Relaxed surfaces of Zr5Sn4Ca9N18 (C2/m)

Miller indices refer to the conventional cell with roughly a = 11.3 Å, b = 9.9 Å, c = 9.4 Å, beta = 116.4°. A slab's termination, or an adsorbate's site, needn't be the most stable one. Unless it was free, the lattice is the bulk crystal's, which may come from another functional.

A (110) slab (18 Ca, 36 N, 8 Sn and 10 Zr atoms), relaxed in r2SCAN+rVV10:
72
Lattice="7.5141 0 0 -3.1454 8.8816 0 0 0 27.0418" pbc="T T F"
Ca 2.316 0.697 7.479
Ca 3.731 3.693 7.472
Ca -2.317 6.641 7.452
N 0.105 7.288 7.549
N 4.713 1.387 7.572
N -1.362 4.324 7.574
N 7.458 0.036 7.75
Zr -0.777 2.21 7.733
N 1.389 2.979 7.742
N 2.806 5.98 7.706
Sn 0.674 5.175 7.763
Sn 2.142 8.14 7.767
N -0.667 2.161 9.824
Zr 1.502 2.965 9.922
Zr -3.115 8.854 9.944
N 2.093 0.805 10.022
Ca 4.452 1.487 9.99
N 3.547 3.782 10.002
Ca 5.917 4.46 9.982
N 0.811 5.112 9.954
Zr 2.93 5.919 9.983
Ca -0.121 7.408 9.992
N 2.258 8.074 9.956
N 4.997 6.729 10.073
N 1.519 2.915 12.23
N 2.988 5.905 12.233
N -3.096 8.844 12.237
Sn 2.16 0.771 12.335
Ca 6.667 2.252 12.327
Ca 0.614 5.206 12.337
N 4.268 1.608 12.447
Sn 3.621 3.736 12.357
Zr 5.079 6.696 12.352
N -0.313 7.496 12.436
Ca 2.042 8.199 12.355
N 5.765 4.553 12.454
N 2.264 0.706 14.595
N 3.7 3.699 14.605
N 5.135 6.641 14.587
Ca 7.378 0.061 14.714
Sn 4.371 1.542 14.707
Ca 1.344 2.996 14.687
Zr 5.822 4.499 14.69
Ca 2.772 5.989 14.705
Sn -0.235 7.459 14.685
N 6.482 2.351 14.805
N 0.398 5.29 14.809
N 1.867 8.28 14.811
N 4.439 1.508 17.02
Ca 3.507 3.786 17.05
N 5.903 4.466 16.969
N -0.161 7.413 17.04
Ca 2.08 0.826 17.051
Zr 6.501 2.34 17.098
N 1.129 3.121 17.085
Zr 0.456 5.276 17.059
N 2.576 6.083 17.088
Ca 4.983 6.735 17.06
Zr 1.884 8.23 17.119
N 7.199 0.152 17.217
Zr 7.308 0.103 19.308
N 6.587 2.278 19.292
Sn 1.244 3.055 19.275
N 0.58 5.215 19.336
Sn 2.712 6.02 19.279
N 1.997 8.215 19.3
N 1.819 0.926 19.47
N 3.282 3.907 19.492
N 4.748 6.871 19.468
Ca 4.216 1.616 19.562
Ca 5.703 4.554 19.59
Ca -0.345 7.502 19.569
